Relaxed crystal structures

CaBi2O4 (C2/m), relaxed in r2SCAN+rVV10:
{"group": "C2/m", "cell": {"a": 11.121, "b": 3.51, "c": 6.598, "beta": 113.29}, "sites": [["Ca", "2a", 0, 0, 0], ["Bi", "4i", 0.2093, 0, 0.726], ["O", "4i", 0.1849, 0, 0.3251], ["O", "4i", 0.3677, 0, 0.0448]]}

Ca3Al2O6 (R-3), relaxed in r2SCAN+rVV10:
{"group": "R-3", "cell": {"a": 10.815, "c": 26.41}, "sites": [["Ca", "6c", 0, 0, 0.1284], ["Ca", "6c", 0, 0, 0.2469], ["Ca", "6c", 0, 0, 0.3661], ["Ca", "9d", 0.5, 0, 0.5], ["Ca", "9e", 0.5, 0, 0], ["Ca", "18f", -0.0085, 0.4896, 0.243], ["Al", "18f", 0.0252, 0.5295, 0.1328], ["Al", "18f", 0.0255, 0.5274, 0.6344], ["O", "18f", 0.0022, 0.2611, 0.4892], ["O", "18f", 0.0435, 0.2811, 0.0159], ["O", "18f", 0.0613, 0.1777, 0.1867], ["O", "18f", 0.0459, 0.1765, 0.6959], ["O", "18f", 0.0821, 0.2232, 0.9108], ["O", "18f", 0.0642, 0.8433, 0.409]]}

Ca2Ni3O8 (C2/m), relaxed in r2SCAN+rVV10:
{"group": "C2/m", "cell": {"a": 10.852, "b": 5.71, "c": 4.863, "beta": 109.31}, "sites": [["Ca", "4i", 0.2764, 0, 0.8333], ["Ni", "2a", 0, 0, 0], ["Ni", "4h", 0, 0.253, 0.5], ["O", "4i", 0.0946, 0, 0.3995], ["O", "4i", 0.3984, 0, 0.538], ["O", "8j", 0.0987, 0.2235, 0.8894]]}

Ca2Pd3O8 (C2/m), relaxed in r2SCAN+rVV10:
{"group": "C2/m", "cell": {"a": 11.025, "b": 6.109, "c": 5.175, "beta": 109.97}, "sites": [["Ca", "4i", 0.2786, 0, 0.8414], ["Pd", "2a", 0, 0, 0], ["Pd", "4h", 0, 0.2539, 0.5], ["O", "4i", 0.0998, 0, 0.4073], ["O", "4i", 0.3954, 0, 0.5533], ["O", "8j", 0.1079, 0.224, 0.8966]]}
